Relaxed point defects in Cd3ZnSe4 (P-43m)

Each is one defect in a periodic cell, named by the atoms that it adds and removes. Nearby atoms may have rearranged, and its site needn't be the most stable one. Unless it was free, the lattice is the bulk crystal's, which may come from another functional.

One Se vacancy (Cd18Se23Zn6, charge +2), relaxed in r2SCAN+rVV10:
47
Lattice="-5.984 -5.984 5.984 -5.984 5.984 5.984 -5.984 0 -11.968" pbc="T T T"
Se -7.425 -1.444 -10.498
Se -7.422 1.356 -7.423
Cd -8.617 -2.655 -6.314
Cd -9.006 2.925 -5.971
Zn -5.935 0.048 -5.943
Se -10.543 1.369 -4.566
Se -4.548 1.452 -4.56
Se -7.337 -1.374 -4.504
Cd -8.952 0.036 -2.976
Cd -3.012 -0.004 -3.018
Cd -11.944 2.923 -3.025
Cd -12.291 -2.652 -2.64
Se -16.498 -1.449 -1.448
Se -10.485 -1.367 -1.359
Se -4.546 -1.399 -1.41
Se -13.386 1.355 -1.43
Se -7.402 1.453 -1.424
Se -10.603 4.553 -1.43
Zn -6.006 -0.004 -0.027
Cd -8.98 2.99 0.012
Cd -8.95 -2.984 0.053
Zn -11.905 0.054 0.068
Se -13.401 -1.427 1.358
Se -7.39 -1.402 1.43
Se -4.605 1.42 1.394
Se -7.412 4.577 1.411
Se -10.504 1.431 1.462
Cd -5.981 -3.017 2.932
Cd -3.082 0.019 2.946
Cd -11.96 -2.986 2.982
Cd -8.947 -0.015 3.02
Cd -11.895 2.995 3.007
Cd -6.009 2.976 2.956
Cd -14.619 -0.329 3.332
Se -7.421 -4.536 4.539
Se -10.556 -1.414 4.552
Se -4.606 -1.448 4.554
Se -7.391 1.428 4.573
Se -13.338 1.48 4.605
Zn -6.364 5.603 5.611
Cd -9.043 -3.02 5.969
Zn -11.946 -0.012 5.999
Zn -5.989 0.014 5.977
Cd -8.99 2.977 5.967
Se -7.414 -1.455 7.352
Se -10.541 1.419 7.385
Cd -8.998 0.004 8.906

One Se vacancy (Cd18Se23Zn6, charge -2), relaxed in r2SCAN+rVV10:
47
Lattice="-5.984 -5.984 5.984 -5.984 5.984 5.984 -5.984 0 -11.968" pbc="T T T"
Cd -9.036 -0.117 -8.759
Se -7.373 1.519 -7.53
Se -10.46 -1.649 -7.122
Zn -5.967 0.065 -6.144
Cd -8.938 3.047 -6.025
Zn -11.96 -0.102 -5.897
Zn -12.208 -5.7 -5.646
Cd -8.977 -3.408 -5.373
Se -7.308 -1.362 -4.642
Se -10.513 1.44 -4.576
Se -4.573 1.484 -4.637
Se -13.324 -1.511 -4.421
Cd -11.821 -3.851 -3.858
Cd -3.06 0.019 -3.065
Cd -8.979 -0.086 -3.008
Cd -11.923 3.032 -2.968
Cd -14.896 -0.048 -2.852
Se -10.412 4.804 -1.676
Se -10.632 -1.607 -1.647
Se -4.558 -1.409 -1.396
Se -7.415 1.427 -1.439
Se -13.345 1.485 -1.353
Se -16.633 -1.247 -1.213
Cd -8.966 -2.918 -0.103
Zn -11.89 -0.114 -0.149
Cd -9.025 3.116 -0.148
Zn -5.973 0.061 0.047
Se -10.511 1.446 1.319
Se -7.369 -1.425 1.444
Se -13.391 -1.335 1.415
Se -7.417 4.521 1.44
Se -1.563 -1.495 1.493
Se -4.546 1.424 1.546
Cd -15.017 0.6 2.543
Cd -11.997 -2.959 2.951
Cd -8.975 0.042 2.96
Cd -11.957 3.003 2.959
Cd -5.947 -2.978 3.092
Cd -5.936 3.079 3.127
Se -7.537 -4.539 4.518
Se -10.554 -1.393 4.564
Se -13.337 1.422 4.576
Se -7.367 1.375 4.602
Zn -11.982 0.013 6.033
Cd -9.023 2.906 6.005
Cd -8.984 -2.936 6.052
Se -10.538 1.359 7.508

One Se vacancy (Cd18Se23Zn6, charge +1, atomic moments summing to 0.4 μB), relaxed in r2SCAN+rVV10:
47
Lattice="-5.984 -5.984 5.984 -5.984 5.984 5.984 -5.984 0 -11.968" pbc="T T T"
Se -7.43 -1.45 -10.501
Cd -9.027 -0.026 -8.923
Se -7.375 1.427 -7.458
Se -10.51 -1.518 -7.299
Zn -11.951 -0.021 -5.974
Zn -5.975 0.007 -6.016
Cd -8.958 2.963 -5.965
Cd -8.962 -3.059 -5.794
Se -13.316 -1.506 -4.554
Se -10.539 1.404 -4.553
Se -4.62 1.478 -4.585
Se -7.359 -1.404 -4.536
Cd -14.896 -0.025 -3.015
Cd -8.93 0.031 -2.98
Cd -3.062 0.035 -3.047
Cd -11.941 2.963 -2.961
Cd -11.842 -2.983 -2.944
Se -10.525 4.666 -1.524
Se -10.483 -1.389 -1.384
Se -4.533 -1.405 -1.404
Se -13.421 1.422 -1.369
Se -7.391 1.46 -1.408
Cd -8.998 3.052 -0.05
Cd -8.933 -2.986 0.046
Zn -11.963 0.001 0.024
Zn -5.998 -0.011 -0.011
Se -13.475 -1.337 1.428
Se -10.526 1.446 1.399
Se -4.572 1.383 1.439
Se -7.43 4.582 1.426
Se -7.371 -1.417 1.463
Cd -15.019 0.251 2.902
Cd -5.923 -3.002 2.986
Cd -12.013 -2.92 2.987
Cd -8.972 0.017 2.989
Cd -11.914 2.995 3.012
Cd -6.017 2.965 2.957
Se -7.438 -4.537 4.532
Se -4.538 4.532 4.536
Se -10.532 -1.414 4.566
Se -13.366 1.449 4.576
Se -7.388 1.405 4.585
Zn -6.349 5.627 5.63
Cd -9.015 -3.008 6.02
Zn -11.969 -0.019 5.985
Cd -9 2.948 5.989
Se -10.53 1.372 7.423

Cd in place of one Zn atom (Cd19Se24Zn5, charge +2), relaxed in r2SCAN+rVV10:
48
Lattice="-5.984 -5.984 5.984 -5.984 5.984 5.984 -5.984 0 -11.968" pbc="T T T"
Se -7.441 1.391 -7.467
Se -10.614 -1.525 -7.275
Cd -8.805 -3.047 -6.129
Zn -5.997 -0.01 -6.026
Zn -11.945 -0.007 -5.934
Cd -8.795 3.005 -5.866
Se -10.277 -5.131 -5.125
Se -7.395 -1.448 -4.619
Se -10.485 1.445 -4.631
Se -4.608 1.408 -4.639
Cd -3.147 -0.051 -3.059
Cd -8.903 0.037 -3.076
Cd -14.842 0.167 -2.962
Cd -11.79 3.036 -3.038
Cd -5.869 2.905 -2.91
Cd -12.204 -2.676 -2.664
Se -13.127 1.425 -1.459
Se -10.497 4.665 -1.487
Se -4.603 -1.452 -1.418
Se -10.386 -1.387 -1.43
Se -7.414 1.43 -1.419
Se -16.27 -0.881 -0.858
Cd -8.999 3.044 -0.067
Cd -8.942 -3.026 0.041
Zn -11.78 0.021 0.031
Zn -6.025 -0.026 -0.041
Cd -0.797 -0.029 0.002
Se -13.127 -1.463 1.437
Se -7.415 -1.391 1.422
Se -4.556 1.373 1.396
Se -10.448 1.472 1.449
Se -7.44 4.6 1.424
Se -1.732 -1.672 1.68
Cd -6.34 2.68 2.694
Cd -5.966 -2.939 2.946
Cd -14.757 -0.102 2.944
Cd -8.955 -0.005 3.031
Cd -11.966 2.984 2.952
Cd -3.191 -0.031 3.128
Se -7.711 -4.334 4.342
Se -13.392 1.449 4.538
Se -10.585 -1.351 4.572
Se -7.407 1.43 4.659
Cd -9.098 -2.885 6.031
Zn -12.018 0.014 5.96
Cd -9.163 2.878 5.992
Se -7.435 -1.412 7.431
Se -10.628 1.324 7.485

Cd in place of one Zn atom (Cd37Se48Zn11), relaxed in r2SCAN+rVV10:
96
Lattice="5.984 11.968 5.984 5.984 5.984 -11.968 -5.984 11.968 -5.984" pbc="T T T"
Se 1.519 19.467 -16.43
Cd 2.992 11.967 -14.958
Cd 0.004 14.92 -14.921
Cd 3.028 17.942 -14.922
Se 1.42 16.526 -13.389
Cd 2.959 9.004 -11.964
Zn 0.006 11.968 -11.962
Cd -2.993 14.955 -11.964
Cd 2.993 14.953 -11.967
Zn 5.986 17.944 -11.964
Zn 0.003 17.951 -11.967
Cd 2.994 20.945 -11.964
Cd 5.986 29.908 -11.962
Se -1.42 16.529 -10.55
Se 4.561 10.541 -10.545
Se 1.422 13.385 -10.547
Se 4.563 16.525 -10.55
Se 1.421 19.371 -10.549
Se 4.563 22.521 -10.545
Cd 0.004 8.971 -8.976
Cd -2.956 11.97 -9.01
Cd 2.989 11.965 -8.973
Cd -0.001 14.956 -8.979
Cd 5.978 14.95 -8.976
Cd 2.995 17.951 -8.98
Cd -0.001 20.94 -8.976
Cd 5.981 20.944 -8.977
Cd 2.988 23.932 -8.97
Cd 2.953 5.988 -8.937
Cd 5.974 9.006 -8.937
Se 4.561 7.398 -7.402
Se 1.416 10.546 -7.402
Se 7.407 10.566 -7.38
Se -1.42 13.382 -7.404
Se 4.561 13.379 -7.4
Se 1.426 16.522 -7.416
Se 7.404 16.523 -7.408
Se 4.571 19.364 -7.407
Se 1.417 22.509 -7.4
Se 7.389 22.531 -7.415
Se 4.552 25.333 -7.38
Zn 0.004 5.984 -5.977
Cd -2.953 8.936 -5.978
Cd 2.986 8.972 -5.983
Zn -0.001 11.967 -5.979
Zn 5.968 11.962 -5.969
Cd 8.935 14.916 -5.99
Cd -2.956 14.989 -5.991
Cd 2.991 14.956 -5.984
Zn 0.013 17.947 -5.998
Zn 5.989 17.946 -5.984
Cd 2.999 20.941 -5.991
Se 1.42 7.401 -4.56
Se -1.421 10.543 -4.561
Se 4.551 10.538 -4.556
Se 1.418 13.387 -4.562
Se -1.398 16.55 -4.56
Se 4.567 16.525 -4.566
Se 1.437 19.352 -4.588
Se 7.408 19.366 -4.566
Se 4.585 22.5 -4.58
Se 7.378 13.367 -4.546
Se 10.442 16.425 -4.46
Cd 0.006 3.021 -3.026
Cd 2.994 5.982 -2.993
Cd 0 8.969 -2.988
Cd 2.987 11.967 -2.987
Cd 0.003 14.961 -2.989
Cd 5.976 14.956 -2.983
Cd -2.993 17.947 -2.991
Cd 2.997 17.948 -2.995
Cd -0.005 20.901 -3.029
Se 1.522 22.41 -1.521
Se 1.422 4.557 -1.422
Se -1.418 7.394 -1.417
Se 4.567 7.396 -1.421
Se 1.418 10.541 -1.418
Se -1.401 13.394 -1.4
Se 4.56 13.38 -1.412
Se 1.421 16.538 -1.419
Se 7.386 16.516 -1.396
Se -1.419 19.37 -1.418
Se 4.587 19.35 -1.431
Zn 0.001 5.974 0.003
Cd 2.991 8.966 -0.004
Zn 5.983 11.962 0.006
Cd 2.99 14.96 -0.002
Zn 0.003 17.956 0.005
Se 1.418 7.396 1.419
Se 4.561 10.538 1.422
Se 1.405 13.395 1.406
Se 7.403 13.382 1.424
Se 4.552 16.548 1.406
Se 1.422 19.375 1.423
Cd 2.959 11.958 2.96
Se 4.469 13.478 4.468

One interstitial Cd atom (Cd37Se48Zn12, charge +2), relaxed in r2SCAN+rVV10:
97
Lattice="5.984 11.968 5.984 5.984 5.984 -11.968 -5.984 11.968 -5.984" pbc="T T T"
Se 1.378 19.422 -16.488
Cd 3.001 17.961 -14.761
Se 4.556 25.368 -13.36
Se 4.522 13.359 -13.348
Se 1.392 16.502 -13.349
Se 4.604 19.412 -13.342
Zn 0.016 11.981 -11.997
Zn 5.968 23.902 -11.981
Zn 5.985 11.979 -11.939
Cd 2.996 14.962 -11.929
Zn 5.992 17.942 -11.934
Zn 0.001 17.967 -11.949
Cd 2.987 20.939 -11.915
Se 4.562 10.54 -10.557
Se -1.459 16.561 -10.562
Se 1.425 13.364 -10.538
Se 4.561 16.534 -10.536
Se 1.413 19.364 -10.531
Se 4.561 22.521 -10.536
Se 7.353 25.331 -10.519
Cd 0.112 15.094 -9.101
Cd 0.021 8.996 -8.984
Cd 3.027 11.984 -8.969
Cd 8.964 12.009 -8.966
Cd 5.988 14.968 -8.973
Cd 2.997 17.959 -8.965
Cd 8.947 17.96 -8.979
Cd 0.007 20.949 -8.965
Cd 5.981 20.941 -8.982
Cd 2.991 23.948 -8.98
Cd 8.964 23.925 -8.977
Cd 5.954 26.94 -8.971
Cd 5.88 9.108 -8.827
Se 4.557 7.383 -7.401
Se 1.464 10.535 -7.415
Se 7.448 10.573 -7.368
Se -1.375 13.436 -7.435
Se 4.589 13.385 -7.404
Se 1.433 16.528 -7.384
Se 7.393 16.544 -7.409
Se 4.574 19.368 -7.413
Se 1.422 22.527 -7.409
Se 7.401 22.515 -7.413
Se 4.563 25.358 -7.401
Zn 0.018 5.961 -5.969
Cd 3.027 8.981 -5.965
Cd -2.992 11.942 -5.977
Zn 0.17 11.968 -5.964
Zn 5.994 11.981 -5.968
Cd 3.032 14.955 -5.992
Cd 8.936 14.969 -5.987
Cd -2.99 15.155 -5.977
Zn 0.011 17.968 -5.997
Zn 5.981 17.958 -5.985
Zn 11.803 17.952 -6.003
Cd 3.007 20.956 -6.029
Cd 8.951 20.953 -5.984
Se 1.43 7.412 -4.58
Se 4.585 10.548 -4.56
Se 7.402 13.395 -4.553
Se 4.576 16.529 -4.57
Se 1.471 19.358 -4.6
Se 7.393 19.384 -4.572
Se 4.593 22.505 -4.596
Se -1.366 10.494 -4.499
Se 1.455 13.417 -4.535
Se 10.509 16.528 -4.548
Se -1.388 16.581 -4.522
Cd 2.981 23.952 -3.181
Cd -0.122 20.801 -3.141
Cd -0.022 3.026 -3.004
Cd 3.006 6.029 -2.984
Cd 3.028 11.965 -2.993
Cd 0.021 14.981 -2.976
Cd 5.981 14.961 -2.99
Cd 3.01 17.936 -3.001
Cd 8.94 17.975 -2.995
Cd 0.119 8.833 -2.835
Se 1.394 4.611 -1.452
Se 4.615 19.347 -1.452
Se 1.37 22.466 -1.479
Se 4.569 7.42 -1.406
Se 1.432 10.573 -1.416
Se 4.564 13.395 -1.42
Se 1.439 16.547 -1.417
Se 7.402 16.539 -1.427
Cd 2.995 8.993 0.004
Zn 5.981 11.968 -0.025
Cd 2.994 14.956 -0.003
Cd 8.978 14.972 -0.033
Cd 2.995 20.741 0
Se 1.421 7.42 1.416
Se 4.557 10.576 1.419
Se 1.422 13.399 1.416
Se 7.364 13.438 1.385
Se 4.547 16.55 1.411
Se 4.538 13.423 4.536

One interstitial Cd atom (Cd37Se48Zn12), relaxed in r2SCAN+rVV10:
97
Lattice="5.984 11.968 5.984 5.984 5.984 -11.968 -5.984 11.968 -5.984" pbc="T T T"
Se 1.306 19.267 -16.644
Cd 0.002 14.994 -14.965
Se 1.417 16.559 -13.387
Cd 2.995 8.999 -11.969
Zn 0.015 11.998 -11.967
Cd 2.997 14.996 -11.973
Zn -0.013 17.961 -11.955
Cd 2.996 20.982 -11.969
Zn 5.986 23.959 -11.963
Se 1.429 13.423 -10.556
Se 1.423 19.403 -10.571
Se 4.566 10.574 -10.547
Se -1.434 16.548 -10.541
Se 4.592 16.491 -10.509
Se 4.564 22.543 -10.542
Cd 3.005 6.022 -8.988
Cd -0.004 8.983 -8.979
Cd 5.971 9.014 -8.961
Cd -3.007 12.005 -8.965
Cd 2.998 12.007 -8.982
Cd 8.978 11.972 -8.971
Cd 0 14.976 -8.974
Cd 3.052 18.012 -9.033
Cd 5.996 20.977 -8.968
Cd 2.999 23.977 -8.971
Cd 5.989 14.925 -8.924
Se 1.472 16.581 -7.491
Se 4.57 7.422 -7.399
Se 1.428 10.563 -7.417
Se -1.416 13.405 -7.397
Se 4.484 13.456 -7.363
Se 7.403 16.538 -7.399
Se 4.587 19.403 -7.404
Se 1.436 22.555 -7.404
Se 7.417 22.551 -7.403
Se 4.579 25.385 -7.402
Se 7.25 10.713 -7.25
Zn 11.873 17.857 -6.077
Zn 0.137 18.09 -6.122
Cd 2.99 3.001 -5.99
Zn 0.002 6.014 -5.969
Cd -2.994 9.012 -5.98
Cd 2.993 8.992 -5.984
Zn 0.015 11.977 -5.997
Cd 8.929 14.925 -5.986
Cd -2.978 14.996 -5.994
Zn 5.991 17.966 -5.983
Cd 3.059 21.027 -5.995
Cd 2.934 15.049 -5.95
Zn 5.841 12.109 -5.849
Se -1.267 16.696 -4.715
Se 1.412 7.439 -4.555
Se -1.417 10.577 -4.566
Se 1.397 13.42 -4.561
Se 10.495 16.5 -4.571
Se 1.499 19.433 -4.601
Se 7.408 19.395 -4.57
Se 4.476 10.597 -4.512
Se 7.365 13.449 -4.485
Se 4.564 16.569 -4.547
Se 4.59 22.573 -4.541
Cd 0.001 3.015 -2.99
Cd -2.988 6.023 -2.988
Cd 2.985 6.022 -2.985
Cd -0.004 9.012 -2.986
Cd 6.015 9.065 -3.047
Cd -2.985 11.973 -2.983
Cd -2.99 15.006 -2.99
Cd 0.001 14.998 -2.988
Cd 2.997 17.993 -2.983
Cd 0 20.91 -3.035
Cd 2.932 12.028 -2.935
Cd 5.973 15.043 -2.925
Se 4.607 7.468 -1.497
Se 1.413 22.486 -1.47
Se 1.422 4.589 -1.417
Se -1.415 7.433 -1.415
Se 1.463 10.504 -1.392
Se 4.561 13.419 -1.399
Se 1.424 16.561 -1.418
Se 7.427 16.59 -1.394
Se -1.424 19.378 -1.423
Se 4.567 19.401 -1.404
Se -1.291 13.273 -1.293
Zn 0.004 6.009 0.004
Cd 3.049 8.939 0.007
Zn 5.983 11.984 0.006
Cd 2.999 14.994 0.012
Zn 0.117 11.876 0.113
Se 1.43 7.41 1.43
Se 4.57 10.556 1.421
Se 7.397 13.414 1.421
Se 4.565 16.567 1.433
Se 1.422 19.402 1.421
Se 1.457 13.42 1.456
Cd 2.995 11.963 2.996
Se 4.541 13.41 4.539

One interstitial Cd atom (Cd37Se48Zn12, charge +1, atomic moments summing to 0.6 μB), relaxed in r2SCAN+rVV10:
97
Lattice="5.984 11.968 5.984 5.984 5.984 -11.968 -5.984 11.968 -5.984" pbc="T T T"
Se 1.357 19.304 -16.593
Cd 2.99 20.924 -14.957
Se 1.4 16.518 -13.372
Zn 0.003 11.974 -11.965
Cd 2.993 14.95 -11.965
Zn 0 17.959 -11.96
Cd 3.01 20.947 -11.851
Se 4.537 10.566 -10.568
Se 1.415 13.394 -10.552
Se -1.421 16.538 -10.557
Se 4.557 16.51 -10.532
Se 1.412 19.365 -10.531
Se 4.583 22.539 -10.521
Cd 5.861 8.975 -8.986
Cd 2.968 11.977 -8.975
Cd -0.005 14.966 -8.994
Cd 3.014 17.962 -8.971
Cd 5.992 20.942 -8.952
Cd 2.987 23.952 -8.953
Cd 5.974 26.916 -8.978
Cd 5.974 14.954 -8.948
Se 4.545 7.391 -7.39
Se 1.41 10.554 -7.406
Se -1.407 13.375 -7.423
Se 4.532 13.393 -7.399
Se 1.435 16.524 -7.436
Se 7.402 16.531 -7.402
Se 4.57 19.373 -7.397
Se 1.424 22.519 -7.397
Se 7.405 22.53 -7.404
Se 4.567 25.361 -7.394
Se 7.341 10.596 -7.345
Cd -3.007 14.957 -6.108
Zn 0.079 18.017 -6.072
Cd 2.99 2.996 -5.988
Zn 0.002 5.99 -5.98
Cd 2.973 8.984 -5.988
Zn 0.007 11.975 -5.984
Cd 2.994 14.988 -5.978
Cd 8.946 14.95 -5.974
Zn 5.988 17.954 -5.978
Cd 8.953 20.937 -5.994
Cd 3.014 20.964 -5.987
Zn 5.894 12.035 -5.903
Se 1.416 7.41 -4.569
Se -1.404 10.533 -4.584
Se 1.438 13.38 -4.574
Se 4.57 16.535 -4.559
Se 10.524 16.514 -4.555
Se -1.366 16.578 -4.626
Se 1.447 19.377 -4.578
Se 7.399 19.376 -4.563
Se 4.575 22.526 -4.562
Se 4.533 10.539 -4.547
Se 7.39 13.394 -4.536
Cd -2.994 5.989 -2.993
Cd 2.992 5.993 -3.015
Cd 0.002 8.965 -2.99
Cd 5.991 9.002 -2.989
Cd -2.991 11.844 -2.992
Cd 2.996 11.976 -2.969
Cd 0.116 14.962 -2.977
Cd 5.98 14.981 -2.969
Cd 3.013 17.967 -2.996
Cd 8.956 17.952 -2.996
Cd 0.01 20.935 -3.021
Cd 5.979 20.947 -2.995
Cd 2.987 23.936 -3.012
Se 4.569 7.408 -1.451
Se 1.398 4.582 -1.448
Se -1.421 7.405 -1.42
Se 1.435 10.525 -1.426
Se -1.356 13.315 -1.356
Se 4.57 13.389 -1.414
Se 7.406 16.543 -1.408
Se 1.444 16.554 -1.403
Se -1.407 19.39 -1.406
Se 4.574 19.376 -1.418
Se 1.428 22.499 -1.444
Zn -0.004 5.992 -0.003
Cd 3.02 8.97 -0.009
Zn 5.989 11.971 0.004
Cd 3.013 14.958 0.007
Zn 0.006 17.961 0.007
Cd 2.99 20.932 -0.012
Zn 0.098 11.87 0.099
Se 1.406 7.424 1.406
Se 4.565 10.547 1.418
Se 1.435 13.401 1.436
Se 7.406 13.393 1.414
Se 4.562 16.546 1.421
Se 1.42 19.379 1.42
Cd 2.991 6.091 2.993
Cd 2.99 11.952 2.991
Cd 5.972 14.953 2.968
Se 4.549 13.396 4.549
Zn 5.889 11.869 5.89

One interstitial Zn atom (Cd36Se48Zn13, charge +2), relaxed in r2SCAN+rVV10:
97
Lattice="5.984 11.968 5.984 5.984 5.984 -11.968 -5.984 11.968 -5.984" pbc="T T T"
Cd 2.983 17.941 -14.75
Se 4.524 13.377 -13.371
Se 4.584 25.376 -13.359
Se 1.378 16.476 -13.342
Se 4.598 19.393 -13.346
Zn 5.987 11.989 -11.963
Zn 5.972 23.891 -11.978
Cd 2.978 14.936 -11.915
Zn -0.009 17.939 -11.931
Zn 5.992 17.931 -11.935
Cd 2.986 20.936 -11.927
Se 4.582 10.523 -10.576
Se 1.401 13.347 -10.516
Se -1.473 16.535 -10.542
Se 4.554 16.52 -10.541
Se 1.413 19.352 -10.538
Se 4.56 22.508 -10.537
Se 7.364 25.308 -10.517
Cd 3.035 11.954 -8.984
Cd 8.981 12.02 -8.961
Cd 0.054 15.035 -9.047
Cd 5.982 14.957 -8.978
Cd 2.98 17.933 -8.967
Cd 8.946 17.946 -8.975
Cd 0.004 20.937 -8.975
Cd 5.978 20.928 -8.979
Cd 2.986 23.931 -8.979
Cd 8.975 23.903 -8.971
Cd 5.958 26.903 -8.966
Cd 5.934 9.049 -8.896
Se 4.586 7.367 -7.422
Se 1.458 10.515 -7.43
Se 7.446 10.553 -7.399
Se -1.463 13.35 -7.371
Se 4.582 13.369 -7.412
Se 1.408 16.51 -7.379
Se 7.397 16.522 -7.41
Se 4.568 19.344 -7.42
Se 1.42 22.507 -7.411
Se 7.403 22.499 -7.41
Se 4.557 25.334 -7.395
Cd 3.039 8.962 -5.997
Zn 0.159 11.947 -5.985
Zn -2.994 11.953 -5.986
Zn 5.99 11.958 -5.985
Cd 3.026 14.944 -5.997
Cd 8.939 14.952 -5.984
Cd -2.993 15.165 -5.984
Zn 5.98 17.938 -5.993
Zn 11.814 17.93 -5.986
Zn 0.005 17.972 -5.984
Cd 3.002 20.928 -6.037
Cd 8.958 20.935 -5.99
Zn 5.995 23.924 -6.005
Se 1.408 7.429 -4.597
Se 4.579 10.533 -4.572
Se -1.468 10.561 -4.587
Se -4.52 13.351 -4.595
Se 1.446 13.396 -4.554
Se 7.401 13.371 -4.565
Se 4.576 16.512 -4.574
Se 1.462 19.364 -4.579
Se 7.406 19.356 -4.581
Se 4.599 22.466 -4.601
Se 10.521 16.5 -4.545
Se -1.387 16.57 -4.518
Cd 2.997 23.933 -3.2
Cd -0.06 20.86 -3.08
Cd 2.984 6.042 -2.999
Cd 3.023 11.956 -3.003
Cd 5.986 14.942 -2.998
Cd 0.02 14.953 -2.982
Cd 3.003 17.913 -3.01
Cd 8.954 17.952 -2.997
Cd 6.01 20.924 -3.005
Cd 0.058 8.893 -2.906
Se 1.386 4.602 -1.467
Se 4.609 19.323 -1.458
Se 4.564 7.411 -1.411
Se 1.417 10.561 -1.434
Se 4.563 13.379 -1.425
Se 1.434 16.526 -1.421
Se 7.405 16.522 -1.433
Se 1.469 22.528 -1.401
Cd 2.991 8.989 -0.003
Zn 5.969 11.943 -0.029
Cd 2.996 14.944 -0.005
Cd 8.973 14.955 -0.033
Zn 6.001 17.915 0.005
Cd 2.993 20.724 -0.004
Se 1.423 7.412 1.413
Se 4.562 10.559 1.431
Se 1.423 13.385 1.416
Se 7.363 13.411 1.378
Se 4.556 16.529 1.412
Cd 5.964 14.96 2.978
Se 4.547 13.393 4.544

One interstitial Zn atom (Cd36Se48Zn13), relaxed in r2SCAN+rVV10:
97
Lattice="5.984 11.968 5.984 5.984 5.984 -11.968 -5.984 11.968 -5.984" pbc="T T T"
Cd 0.008 14.996 -14.964
Cd 2.993 23.91 -14.958
Se 1.424 16.572 -13.395
Cd 2.997 9.005 -11.962
Zn 0.013 11.998 -11.967
Cd 2.993 14.999 -11.978
Zn -0.008 17.966 -11.956
Cd 3 20.974 -12.008
Zn 5.985 23.956 -11.964
Se 1.429 13.423 -10.554
Se 1.43 19.412 -10.576
Se 4.556 22.534 -10.555
Se 4.577 10.569 -10.539
Se 4.584 16.502 -10.513
Se -1.43 16.552 -10.544
Cd 3.007 6.027 -8.987
Cd -0.006 8.987 -8.977
Cd 6.012 9.006 -8.969
Cd -3.003 12.01 -8.962
Cd 3.002 12.003 -8.983
Cd -0.003 14.977 -8.971
Cd 3.037 18.013 -9.025
Cd 5.989 20.979 -8.971
Cd 3.003 23.971 -8.977
Cd 5.99 14.933 -8.935
Se 1.461 16.58 -7.475
Se 4.582 7.43 -7.407
Se 1.429 10.565 -7.416
Se -1.422 13.413 -7.387
Se 4.498 13.451 -7.367
Se 7.403 16.543 -7.402
Se 4.581 19.403 -7.404
Se 7.415 22.548 -7.404
Se 1.434 22.554 -7.406
Se 4.579 25.385 -7.406
Se 7.284 10.684 -7.284
Zn 0.111 18.073 -6.095
Cd 2.992 3.004 -5.993
Zn 0.003 6.014 -5.97
Cd -2.991 9.015 -5.976
Cd 3 8.994 -5.989
Zn 0.014 11.978 -5.995
Cd 8.94 14.934 -5.994
Cd -2.987 14.989 -5.956
Cd 2.941 15.04 -5.952
Zn 5.99 17.969 -5.983
Cd 3.046 21.019 -5.992
Zn 5.871 12.092 -5.874
Se -4.664 13.301 -4.663
Se -1.301 16.666 -4.682
Se 1.416 7.441 -4.557
Se -1.425 10.587 -4.558
Se 1.39 13.427 -4.556
Se 10.501 16.507 -4.571
Se 1.484 19.428 -4.593
Se 7.406 19.398 -4.57
Se 4.494 10.595 -4.524
Se 7.375 13.444 -4.502
Se 4.563 16.57 -4.549
Se 4.584 22.571 -4.543
Cd 0.006 3.02 -2.989
Cd -2.988 6.022 -2.988
Cd 2.985 6.019 -2.985
Cd -0.008 9.014 -2.99
Cd 6.015 9.055 -3.042
Cd -2.986 12.019 -2.987
Cd 2.942 12.028 -2.95
Zn -2.991 14.998 -2.991
Cd -0.037 14.992 -2.982
Cd 2.992 17.989 -2.981
Cd -0.007 20.917 -3.026
Cd 5.977 15.035 -2.938
Se 4.602 7.463 -1.486
Se 1.414 22.491 -1.466
Se 1.43 4.584 -1.408
Se -1.413 7.432 -1.414
Se 1.459 10.516 -1.4
Se 4.564 13.419 -1.404
Se 1.413 16.553 -1.426
Se 7.426 16.588 -1.401
Se -1.43 19.37 -1.43
Se 4.564 19.401 -1.405
Se -1.309 13.291 -1.311
Zn 0.007 6.008 0.005
Cd 3.038 8.948 0.007
Zn 5.984 11.985 0.005
Cd 2.996 14.995 0.003
Zn 0.107 11.887 0.104
Se 1.436 7.406 1.435
Se 4.568 10.559 1.42
Se 7.399 13.414 1.42
Se 4.565 16.565 1.429
Se 1.421 19.399 1.418
Se 1.451 13.424 1.45
Cd 2.994 11.972 2.993
Se 4.542 13.416 4.541
Zn 5.892 11.882 5.893

Se in place of one Zn atom (Cd18Se25Zn5, charge -2), loosely relaxed in r2SCAN+rVV10:
48
Lattice="-5.984 -5.984 5.984 -5.984 5.984 5.984 -5.984 0 -11.968" pbc="T T T"
Cd -8.881 -0.073 -9.036
Se -7.348 1.391 -7.447
Se -10.421 -1.406 -7.337
Se -10.552 4.562 -7.272
Cd -8.949 2.951 -6.068
Zn -11.944 -0.023 -5.973
Zn -5.994 -0.045 -6.014
Cd -8.997 -3.142 -5.881
Se -10.571 -4.704 -4.584
Se -7.404 -1.476 -4.566
Se -13.318 4.502 -4.575
Se -13.303 -1.477 -4.529
Se -4.594 1.271 -4.531
Se -10.487 1.373 -4.549
Cd -11.78 -3.065 -3.009
Cd -8.953 -0.063 -2.962
Cd -11.96 2.941 -3.004
Cd -14.946 -0.194 -2.893
Cd -2.945 -0.155 -2.822
Se -7.401 1.489 -1.493
Se -4.643 -1.551 -1.367
Se -13.366 1.37 -1.415
Se -10.524 4.488 -1.397
Se -10.503 -1.455 -1.341
Se -1.418 0.599 -0.674
Zn -5.956 0.101 -0.108
Zn -11.974 -0.029 0.033
Cd -8.967 2.946 0.066
Cd -8.98 -3.064 0.151
Se -7.394 -1.264 1.288
Se -13.376 -1.464 1.441
Se -10.528 1.353 1.489
Se -4.601 1.377 1.484
Se -7.392 4.504 1.493
Cd -5.649 -2.73 2.754
Cd -11.85 -2.961 2.968
Cd -14.987 -0.002 2.986
Cd -12.024 2.909 3.007
Cd -8.971 -0.119 3.093
Cd -5.866 3.014 3.102
Se -7.919 -3.61 3.599
Se -13.432 1.38 4.628
Se -7.383 1.38 4.571
Se -10.573 -1.446 4.713
Zn -12.007 -0.009 6.045
Cd -8.857 -3.149 6.109
Cd -8.922 2.95 6.06
Se -10.465 1.316 7.444
